Relaxed crystal structures

Ta2CoAl3 (R-3m), relaxed in r2SCAN:
{"group": "R-3m", "cell": {"a": 5.052, "c": 11.915}, "sites": [["Ta", "6c", 0, 0, 0.377], ["Co", "3a", 0, 0, 0], ["Al", "9d", 0.5, 0, 0.5]]}

HfTaMn (Imma), relaxed in r2SCAN:
{"group": "Imma", "cell": {"a": 5.321, "b": 5.465, "c": 7.144}, "sites": [["Hf", "4e", 0, 0.25, 0.6183], ["Ta", "4a", 0, 0, 0], ["Mn", "4c", 0.25, 0.25, 0.25]]}

Ta6MoFe (I4/mmm), relaxed in r2SCAN:
{"group": "I4/mmm", "cell": {"a": 4.509, "c": 13.221}, "sites": [["Ta", "4e", 0, 0, 0.2496], ["Ta", "8g", 0, 0.5, 0.1176], ["Mo", "2a", 0, 0, 0], ["Fe", "2b", 0, 0, 0.5]]}

Ta6MoFe (Pm-3), relaxed in r2SCAN:
{"group": "Pm-3", "cell": {"a": 5.155}, "sites": [["Ta", "6f", 0.2511, 0, 0.5], ["Mo", "1a", 0, 0, 0], ["Fe", "1b", 0.5, 0.5, 0.5]]}
